Relaxed structures: Pm-3n V3Si(110) on P21/m MoTe2(001)

3 cells of V3Si(110) on 4 of MoTe2(001), with [1-10] along [100]; the film is strained by −0.2% and −4.2% in the plane and +2.1% along its normal. The learned potential PET-MAD placed the film on the substrate, for up to three pairs of terminations. DFT then relaxed up to 6 Å on each side of the interface, with the rest of the substrate held and the rest of the film rigid, and the same atoms of each slab alone.

The interface (16 Mo, 24 Si, 32 Te and 72 V atoms), relaxed in r2SCAN+rVV10:
144
Lattice="0 6.3308 0 -13.989 0 0 0 0 38.4" pbc="T T F"
Te -13.11 5.041 6.722
Te -9.613 5.041 6.722
Te -6.115 5.041 6.722
Te -2.618 5.041 6.722
Te -11.364 1.897 7.292
Te -7.867 1.897 7.292
Te -4.369 1.897 7.292
Te -0.872 1.897 7.292
Mo -11.363 4.376 8.673
Mo -7.865 4.376 8.673
Mo -4.368 4.376 8.673
Mo -0.871 4.376 8.673
Mo -13.115 0.332 8.873
Mo -9.618 0.332 8.873
Mo -6.121 0.332 8.873
Mo -2.623 0.332 8.873
Te -13.114 2.803 10.222
Te -9.616 2.803 10.222
Te -6.119 2.803 10.222
Te -2.622 2.803 10.222
Te -11.366 5.999 10.822
Te -7.869 5.999 10.822
Te -4.372 5.999 10.822
Te -0.874 5.999 10.822
Te -7.918 3.436 13.785
Te -4.322 3.432 13.775
Te -11.385 3.339 13.987
Te -0.85 3.348 13.981
Te -6.12 0.28 14.247
Te -13.11 0.15 14.513
Te -9.64 0.287 14.541
Te -2.6 0.291 14.532
Mo -6.112 4.107 15.652
Mo -9.564 4.075 15.829
Mo -2.68 4.079 15.818
Mo -7.685 1.815 15.921
Mo -4.554 1.813 15.915
Mo -13.111 3.986 15.95
Mo -11.508 1.703 16.112
Mo -0.727 1.711 16.102
Te -7.717 5.751 17.298
Te -4.513 5.751 17.303
Te -11.302 5.563 17.426
Te -0.94 5.569 17.404
Te -9.486 2.408 17.906
Te -2.747 2.407 17.896
Te -6.115 2.661 17.921
Te -13.118 2.418 18.233
V -9.141 4.9 19.418
V -3.033 4.906 19.401
V -11.052 0.768 19.534
V -1.194 0.758 19.533
V -13.143 4.982 19.493
V -6.157 0.304 19.57
V -7.26 2.768 20.428
V -4.966 2.768 20.434
V -9.564 2.712 20.519
V -2.668 2.715 20.512
V -11.874 2.935 20.593
V -0.36 2.928 20.596
V -3.8 0.388 21.046
V -13.105 0.427 21.142
V -8.442 0.383 21.051
V -6.117 5.147 21.136
V -10.786 5.248 21.198
V -1.443 5.254 21.209
Si -6.118 1.176 22.03
Si -8.476 4.381 22.049
Si -3.755 4.385 22.045
Si -10.781 1.221 22.101
Si -1.453 1.222 22.1
Si -13.114 4.456 22.122
V -6.116 3.593 22.838
V -13.111 2.025 22.912
V -8.427 1.956 22.887
V -3.806 1.957 22.882
V -10.783 3.612 22.926
V -1.455 3.607 22.928
V -7.285 5.95 23.702
V -11.929 5.986 23.726
V -9.604 5.963 23.713
V -4.948 5.95 23.701
V -2.631 5.964 23.711
V -0.303 5.988 23.727
V -10.761 1.97 24.596
V -6.116 1.956 24.553
V -1.47 1.971 24.597
V -13.11 3.62 24.582
V -8.433 3.627 24.566
V -3.8 3.628 24.565
Si -13.111 1.218 25.41
Si -8.448 1.218 25.41
Si -3.785 1.218 25.41
Si -10.779 4.384 25.409
Si -6.116 4.384 25.409
Si -1.453 4.384 25.409
V -10.78 0.448 26.269
V -6.117 0.448 26.269
V -1.454 0.448 26.269
V -13.111 5.153 26.268
V -8.448 5.153 26.268
V -3.785 5.153 26.268
V -11.945 2.803 27.087
V -9.612 2.801 27.088
V -7.282 2.803 27.087
V -4.949 2.801 27.088
V -2.619 2.803 27.087
V -0.286 2.801 27.088
V -13.112 0.45 27.911
V -8.449 0.45 27.911
V -3.785 0.45 27.911
V -10.781 5.155 27.911
V -6.118 5.155 27.911
V -1.455 5.155 27.911
Si -10.781 1.213 28.762
Si -6.118 1.213 28.762
Si -1.455 1.213 28.762
Si -13.113 4.39 28.762
Si -8.45 4.39 28.762
Si -3.787 4.39 28.762
V -13.112 2.067 29.594
V -8.449 2.067 29.594
V -3.786 2.067 29.594
V -10.781 3.535 29.596
V -6.118 3.535 29.596
V -1.455 3.535 29.596
V -11.946 5.967 30.376
V -9.614 5.969 30.376
V -7.283 5.967 30.376
V -4.95 5.969 30.376
V -2.62 5.967 30.376
V -0.288 5.969 30.376
V -10.778 1.903 31.367
V -6.115 1.903 31.367
V -1.452 1.903 31.367
V -13.11 3.704 31.36
V -8.447 3.704 31.36
V -3.784 3.704 31.36
Si -13.109 1.243 31.919
Si -8.446 1.243 31.919
Si -3.783 1.243 31.919
Si -10.778 4.361 31.921
Si -6.115 4.361 31.921
Si -1.452 4.361 31.921

The strained slab of Pm-3n V3Si(110) alone (24 Si and 72 V atoms), relaxed in r2SCAN+rVV10:
96
Lattice="0 6.3308 0 -13.989 0 0 0 0 25.6" pbc="T T F"
V -10.759 0.693 6.669
V -6.094 0.692 6.669
V -1.438 0.692 6.669
V -13.094 5.069 6.669
V -8.424 5.069 6.669
V -3.767 5.07 6.669
V -11.924 2.881 7.479
V -9.594 2.882 7.478
V -7.263 2.88 7.479
V -4.93 2.882 7.478
V -2.598 2.881 7.478
V -0.266 2.881 7.478
V -13.09 0.48 8.082
V -8.43 0.48 8.082
V -3.764 0.48 8.082
V -10.76 5.282 8.083
V -6.098 5.282 8.082
V -1.432 5.282 8.082
Si -10.759 1.285 9.094
Si -6.096 1.284 9.093
Si -1.433 1.285 9.093
Si -13.091 4.477 9.094
Si -8.428 4.477 9.094
Si -3.765 4.478 9.093
V -13.091 2.081 9.914
V -8.428 2.081 9.914
V -3.765 2.081 9.914
V -10.76 3.681 9.914
V -6.096 3.68 9.914
V -1.434 3.681 9.914
V -11.925 6.047 10.723
V -9.594 6.046 10.723
V -7.262 6.046 10.723
V -4.931 6.046 10.723
V -2.599 6.047 10.723
V -0.268 6.046 10.723
V -10.759 2.056 11.566
V -6.096 2.056 11.566
V -1.433 2.056 11.566
V -13.09 3.706 11.566
V -8.428 3.706 11.566
V -3.765 3.707 11.566
Si -13.091 1.298 12.414
Si -8.428 1.298 12.414
Si -3.765 1.298 12.414
Si -10.759 4.464 12.413
Si -6.096 4.464 12.413
Si -1.433 4.464 12.413
V -10.76 0.528 13.273
V -6.097 0.528 13.273
V -1.433 0.528 13.273
V -13.091 5.234 13.272
V -8.428 5.234 13.272
V -3.765 5.234 13.272
V -11.925 2.884 14.091
V -9.592 2.881 14.092
V -7.262 2.884 14.091
V -4.929 2.881 14.092
V -2.599 2.884 14.091
V -0.266 2.881 14.092
V -13.092 0.53 14.915
V -8.428 0.53 14.915
V -3.766 0.53 14.915
V -10.761 5.235 14.916
V -6.098 5.235 14.916
V -1.435 5.235 14.916
Si -10.761 1.293 15.766
Si -6.098 1.293 15.766
Si -1.435 1.293 15.766
Si -13.093 4.47 15.766
Si -8.43 4.47 15.766
Si -3.767 4.47 15.766
V -13.092 2.147 16.599
V -8.429 2.147 16.599
V -3.766 2.147 16.599
V -10.761 3.615 16.601
V -6.098 3.615 16.601
V -1.435 3.615 16.601
V -11.926 6.047 17.38
V -9.594 6.049 17.38
V -7.263 6.047 17.38
V -4.931 6.049 17.38
V -2.6 6.047 17.38
V -0.268 6.049 17.38
V -10.758 1.983 18.371
V -6.095 1.983 18.371
V -1.432 1.983 18.371
V -13.09 3.784 18.364
V -8.427 3.784 18.364
V -3.764 3.784 18.364
Si -13.089 1.323 18.923
Si -8.426 1.323 18.923
Si -3.763 1.323 18.923
Si -10.758 4.441 18.925
Si -6.095 4.441 18.925
Si -1.432 4.441 18.925

The interface (16 Mo, 24 Si, 32 Te and 72 V atoms), relaxed in r2SCAN+rVV10:
144
Lattice="0 6.3308 0 -13.989 0 0 0 0 38.4" pbc="T T F"
Te -11.366 3.628 6.711
Te -7.869 3.628 6.711
Te -4.371 3.628 6.711
Te -0.874 3.628 6.711
Te -13.115 0.441 7.283
Te -9.618 0.441 7.283
Te -6.12 0.441 7.283
Te -2.623 0.441 7.283
Mo -13.114 4.297 8.659
Mo -9.616 4.297 8.659
Mo -6.119 4.297 8.659
Mo -2.622 4.297 8.659
Mo -11.368 2.01 8.863
Mo -7.871 2.01 8.863
Mo -4.374 2.01 8.863
Mo -0.877 2.01 8.863
Te -11.373 5.863 10.21
Te -7.876 5.863 10.21
Te -4.378 5.863 10.21
Te -0.881 5.863 10.21
Te -13.115 2.672 10.812
Te -9.618 2.672 10.812
Te -6.12 2.672 10.812
Te -2.623 2.672 10.812
Te -13.164 6.3 13.758
Te -9.57 6.289 13.765
Te -6.094 0.058 13.958
Te -2.635 0.054 13.981
Te -11.366 3.147 14.232
Te -7.844 3.126 14.51
Te -0.889 3.134 14.516
Te -4.364 3.27 14.488
Mo -11.38 5.643 15.637
Mo -7.915 5.665 15.805
Mo -0.793 5.665 15.821
Mo -12.936 1.604 15.896
Mo -9.796 1.602 15.891
Mo -4.378 5.758 15.934
Mo -5.968 1.708 16.075
Mo -2.758 1.716 16.087
Te -12.962 3.997 17.279
Te -9.758 3.993 17.282
Te -6.183 4.177 17.387
Te -2.557 4.188 17.4
Te -11.362 0.761 17.902
Te -7.989 1.012 17.872
Te -0.742 1.018 17.89
Te -4.37 1.003 18.209
V -8.302 4.857 19.381
V -0.393 4.87 19.402
V -6.425 2.656 19.508
V -2.328 2.651 19.507
V -11.331 3.117 19.545
V -4.389 4.771 19.469
V -12.507 0.661 20.411
V -10.22 0.661 20.411
V -7.917 0.719 20.488
V -0.824 0.718 20.498
V -5.606 0.499 20.574
V -3.132 0.492 20.571
V -13.685 3.048 21.027
V -9.044 3.05 21.024
V -4.367 3.006 21.12
V -11.368 4.619 21.11
V -6.693 4.509 21.178
V -2.044 4.513 21.172
Si -11.364 2.259 22.006
Si -13.723 5.38 22.024
Si -9.003 5.381 22.022
Si -6.7 2.209 22.076
Si -2.04 2.211 22.076
Si -4.371 5.306 22.1
V -11.361 6.171 22.815
V -4.369 1.405 22.89
V -13.674 1.48 22.859
V -9.054 1.477 22.862
V -2.038 6.149 22.904
V -6.701 6.151 22.904
V -12.533 3.814 23.678
V -10.195 3.816 23.678
V -7.877 3.8 23.687
V -5.552 3.776 23.702
V -3.187 3.777 23.702
V -0.863 3.8 23.686
V -11.364 1.478 24.528
V -13.682 6.138 24.541
V -9.047 6.14 24.54
V -6.719 1.463 24.57
V -2.021 1.464 24.57
V -4.37 6.147 24.557
Si -13.695 2.216 25.383
Si -9.032 2.216 25.383
Si -4.369 2.216 25.383
Si -11.364 5.381 25.384
Si -6.701 5.381 25.384
Si -2.038 5.381 25.384
V -11.364 2.986 26.242
V -6.701 2.986 26.242
V -2.038 2.986 26.242
V -13.696 4.612 26.243
V -9.033 4.612 26.243
V -4.37 4.612 26.243
V -12.528 0.634 27.063
V -10.198 0.636 27.061
V -7.865 0.634 27.063
V -5.535 0.636 27.061
V -3.202 0.634 27.063
V -0.872 0.636 27.061
V -13.697 2.987 27.886
V -9.034 2.987 27.886
V -4.371 2.987 27.886
V -11.365 4.613 27.885
V -6.702 4.613 27.885
V -2.039 4.613 27.885
Si -11.367 2.223 28.736
Si -6.704 2.223 28.736
Si -2.041 2.223 28.736
Si -13.697 5.376 28.736
Si -9.034 5.376 28.736
Si -4.372 5.376 28.736
V -13.698 1.367 29.571
V -9.035 1.367 29.571
V -4.372 1.367 29.571
V -11.366 6.23 29.568
V -6.703 6.23 29.568
V -2.04 6.23 29.568
V -10.199 3.799 30.35
V -5.536 3.799 30.35
V -0.873 3.799 30.35
V -12.53 3.801 30.35
V -7.867 3.801 30.35
V -3.204 3.801 30.35
V -11.363 1.537 31.334
V -6.7 1.537 31.334
V -2.037 1.537 31.334
V -13.694 6.066 31.341
V -9.031 6.066 31.341
V -4.368 6.066 31.341
Si -13.694 2.193 31.895
Si -9.031 2.193 31.895
Si -4.368 2.193 31.895
Si -11.363 5.406 31.893
Si -6.7 5.406 31.893
Si -2.037 5.406 31.893

The interface (16 Mo, 24 Si, 32 Te and 72 V atoms), relaxed in r2SCAN+rVV10:
144
Lattice="0 6.3308 0 -13.989 0 0 0 0 40.32" pbc="T T F"
Te -11.366 3.628 7.185
Te -7.869 3.628 7.185
Te -4.371 3.628 7.185
Te -0.874 3.628 7.185
Te -13.115 0.441 7.758
Te -9.618 0.441 7.758
Te -6.12 0.441 7.758
Te -2.623 0.441 7.758
Mo -13.114 4.297 9.134
Mo -9.616 4.297 9.134
Mo -6.119 4.297 9.134
Mo -2.622 4.297 9.134
Mo -11.368 2.01 9.337
Mo -7.871 2.01 9.337
Mo -4.374 2.01 9.337
Mo -0.877 2.01 9.337
Te -11.373 5.863 10.684
Te -7.876 5.863 10.684
Te -4.378 5.863 10.684
Te -0.881 5.863 10.684
Te -13.115 2.672 11.287
Te -9.618 2.672 11.287
Te -6.12 2.672 11.287
Te -2.623 2.672 11.287
Te -13.151 5.291 14.099
Te -9.587 5.296 14.087
Te -2.664 5.322 14.238
Te -6.082 5.313 14.25
Te -11.368 2.132 14.628
Te -4.372 2.138 14.829
Te -7.85 2.061 14.871
Te -0.899 2.06 14.874
Mo -11.36 4.728 16.026
Mo -7.902 4.621 16.084
Mo -0.869 4.62 16.086
Mo -4.359 4.612 16.219
Mo -12.851 0.517 16.257
Mo -9.88 0.518 16.254
Mo -6.02 0.591 16.422
Mo -2.731 0.594 16.422
Te -13.046 3.029 17.501
Te -9.691 3.025 17.506
Te -6.188 3.099 17.778
Te -2.557 3.095 17.79
Te -8.012 6.231 18.189
Te -0.735 6.233 18.186
Te -4.374 6.194 18.374
Te -11.372 6.285 19.753
Si -13.713 3.155 20.081
Si -9.031 3.155 20.082
Si -4.38 3.052 20.185
V -6.694 3.689 20.616
V -2.064 3.685 20.612
V -13.907 5.672 20.744
V -8.838 5.674 20.745
V -11.372 3.753 20.777
V -4.352 5.54 20.915
V -12.572 1.542 21.668
V -10.176 1.543 21.668
V -5.556 1.491 21.737
V -3.206 1.503 21.745
V -7.849 1.582 21.667
V -0.91 1.581 21.666
V -13.675 3.958 22.436
V -9.069 3.959 22.437
V -11.373 5.478 22.415
V -6.688 5.474 22.363
V -2.067 5.475 22.363
V -4.383 3.925 22.489
Si -11.372 3.117 23.301
Si -6.721 3.143 23.295
Si -2.034 3.145 23.297
Si -13.724 6.297 23.298
Si -9.023 6.297 23.298
Si -4.377 6.27 23.36
V -11.373 0.709 24.116
V -6.703 0.728 24.131
V -2.054 0.732 24.133
V -4.376 2.349 24.148
V -13.71 2.356 24.13
V -9.035 2.355 24.13
V -12.542 4.71 24.949
V -10.204 4.71 24.95
V -7.88 4.716 24.952
V -5.551 4.696 24.971
V -3.207 4.697 24.971
V -0.876 4.716 24.952
V -13.705 0.734 25.804
V -9.042 0.734 25.804
V -4.379 0.734 25.804
V -11.373 2.361 25.805
V -6.71 2.361 25.805
V -2.047 2.361 25.805
Si -13.705 3.13 26.664
Si -9.042 3.13 26.664
Si -4.379 3.13 26.664
Si -11.373 6.295 26.664
Si -6.71 6.295 26.664
Si -2.047 6.295 26.664
V -11.374 3.9 27.524
V -6.711 3.9 27.524
V -2.047 3.9 27.524
V -13.705 5.526 27.523
V -9.042 5.526 27.523
V -4.379 5.526 27.523
V -12.534 1.546 28.334
V -10.21 1.548 28.336
V -7.871 1.546 28.334
V -5.547 1.548 28.336
V -3.208 1.546 28.334
V -0.884 1.548 28.336
V -13.706 3.876 29.189
V -9.043 3.876 29.189
V -4.38 3.876 29.189
V -11.375 5.528 29.162
V -6.712 5.528 29.162
V -2.049 5.528 29.162
Si -11.375 3.139 29.989
Si -6.712 3.139 29.989
Si -2.049 3.139 29.989
Si -13.706 6.303 29.989
Si -9.043 6.303 29.989
Si -4.38 6.303 29.989
V -11.375 0.832 30.863
V -6.712 0.832 30.863
V -2.049 0.832 30.863
V -13.706 2.315 30.955
V -9.043 2.315 30.955
V -4.38 2.315 30.955
V -12.525 4.735 31.606
V -10.229 4.742 31.596
V -7.862 4.735 31.606
V -5.566 4.742 31.596
V -3.199 4.735 31.606
V -0.903 4.742 31.596
V -13.704 0.611 32.504
V -9.041 0.611 32.504
V -4.378 0.611 32.504
V -11.364 2.434 32.502
V -6.701 2.434 32.502
V -2.038 2.434 32.502
Si -11.372 6.319 33.218
Si -6.709 6.319 33.218
Si -2.046 6.319 33.218

The strained slab of Pm-3n V3Si(110) alone (24 Si and 72 V atoms), relaxed in r2SCAN+rVV10:
96
Lattice="0 6.3308 0 -13.989 0 0 0 0 26.88" pbc="T T F"
Si -13.7 3.022 6.827
Si -9.037 3.021 6.826
Si -4.374 3.023 6.827
V -11.368 3.619 7.543
V -6.706 3.62 7.543
V -2.043 3.621 7.543
V -13.671 5.479 7.597
V -9.019 5.478 7.597
V -4.359 5.48 7.597
V -12.538 1.483 8.467
V -10.216 1.475 8.459
V -7.874 1.481 8.466
V -5.552 1.476 8.459
V -3.212 1.481 8.466
V -0.891 1.473 8.457
V -11.375 5.405 9.147
V -6.712 5.405 9.147
V -2.049 5.405 9.148
V -13.708 3.883 9.201
V -9.043 3.883 9.2
V -4.38 3.883 9.201
Si -11.373 3.07 10.084
Si -6.709 3.069 10.084
Si -2.047 3.069 10.084
Si -13.705 6.222 10.088
Si -9.043 6.222 10.088
Si -4.38 6.222 10.088
V -11.374 0.66 10.899
V -6.712 0.66 10.899
V -2.048 0.659 10.899
V -13.704 2.288 10.933
V -9.04 2.288 10.933
V -4.378 2.288 10.934
V -12.533 4.658 11.74
V -10.215 4.657 11.74
V -7.87 4.658 11.739
V -5.552 4.657 11.74
V -3.207 4.658 11.74
V -0.889 4.657 11.739
V -13.706 0.689 12.58
V -9.043 0.689 12.58
V -4.38 0.689 12.58
V -11.374 2.315 12.581
V -6.711 2.315 12.581
V -2.048 2.315 12.581
Si -13.706 3.084 13.44
Si -9.043 3.084 13.44
Si -4.38 3.084 13.44
Si -11.374 6.25 13.44
Si -6.711 6.25 13.44
Si -2.048 6.25 13.44
V -11.375 3.854 14.3
V -6.712 3.854 14.3
V -2.049 3.854 14.3
V -13.706 5.48 14.299
V -9.043 5.48 14.299
V -4.38 5.48 14.299
V -12.535 1.5 15.111
V -10.211 1.502 15.112
V -7.872 1.5 15.111
V -5.548 1.502 15.112
V -3.209 1.5 15.111
V -0.885 1.502 15.112
V -11.376 5.482 15.938
V -6.713 5.482 15.938
V -2.05 5.482 15.938
V -13.707 3.83 15.965
V -9.044 3.83 15.965
V -4.381 3.83 15.965
Si -11.376 3.093 16.766
Si -6.713 3.093 16.766
Si -2.05 3.093 16.766
Si -13.707 6.258 16.765
Si -9.044 6.258 16.765
Si -4.381 6.258 16.765
V -11.376 0.786 17.639
V -6.713 0.786 17.639
V -2.05 0.786 17.639
V -13.708 2.269 17.731
V -9.045 2.269 17.731
V -4.381 2.269 17.731
V -12.526 4.689 18.382
V -10.23 4.696 18.372
V -7.863 4.689 18.382
V -5.567 4.696 18.372
V -3.2 4.689 18.382
V -0.904 4.696 18.372
V -13.705 0.565 19.28
V -9.042 0.565 19.28
V -4.379 0.565 19.28
V -11.365 2.389 19.279
V -6.702 2.389 19.279
V -2.039 2.389 19.279
Si -11.373 6.274 19.995
Si -6.71 6.274 19.995
Si -2.047 6.274 19.995
